Relaxed structures from a DFT study of gaseous Rh(dmae); name: (2-dimethylaminoethoxo)rhodium

They can include metastable forms and fragments. An ion may have rearranged or come apart. Learned potentials proposed many of the starting structures.

The neutral form of Rh(dmae) (4 C, 10 H, 1 N, 1 O and 1 Rh atoms, singlet), relaxed in ωB97X-D3(BJ):
17
pbc="F F F"
Rh -1.699 -0.975 1.141
O -1.269 -2.147 -0.36
C -0.356 -1.545 -1.223
C 0.634 -0.693 -0.433
N -0.103 0.251 0.458
C 0.785 0.751 1.517
C -0.628 1.39 -0.315
H -0.858 -0.918 -1.992
H 0.219 -2.313 -1.779
H 1.22 -1.355 0.221
H 1.332 -0.128 -1.083
H 0.22 1.421 2.182
H 1.637 1.312 1.088
H 1.165 -0.094 2.105
H -1.293 1.027 -1.107
H -1.204 2.048 0.35
H 0.2 1.969 -0.768

The cation of Rh(dmae) (4 C, 10 H, 1 N, 1 O and 1 Rh atoms, charge +1, doublet), relaxed in ωB97X-D3(BJ):
17
pbc="F F F"
Rh -1.624 -0.934 1.129
O -1.316 -1.998 -0.319
C -0.323 -1.533 -1.239
C 0.671 -0.69 -0.464
N -0.1 0.235 0.441
C 0.769 0.731 1.535
C -0.648 1.389 -0.321
H -0.823 -0.97 -2.045
H 0.165 -2.411 -1.689
H 1.277 -1.339 0.183
H 1.344 -0.103 -1.11
H 0.186 1.391 2.193
H 1.61 1.306 1.115
H 1.161 -0.118 2.111
H -1.277 1.034 -1.146
H -1.253 2.016 0.349
H 0.182 1.993 -0.723

The anion of Rh(dmae) (4 C, 10 H, 1 N, 1 O and 1 Rh atoms, charge -1, quartet), relaxed in ωB97X-D3(BJ):
17
pbc="F F F"
Rh -0.161 -0.795 2.329
O 1.448 -1.643 1.284
C 1.577 -1.222 -0.016
C 0.977 0.173 -0.253
N -0.403 0.27 0.237
C -0.849 1.652 0.309
C -1.327 -0.529 -0.556
H 2.647 -1.149 -0.334
H 1.114 -1.934 -0.746
H 1.031 0.456 -1.331
H 1.57 0.9 0.325
H -1.859 1.691 0.743
H -0.176 2.219 0.969
H -0.866 2.136 -0.694
H -1.372 -0.178 -1.613
H -1.019 -1.582 -0.54
H -2.332 -0.465 -0.114
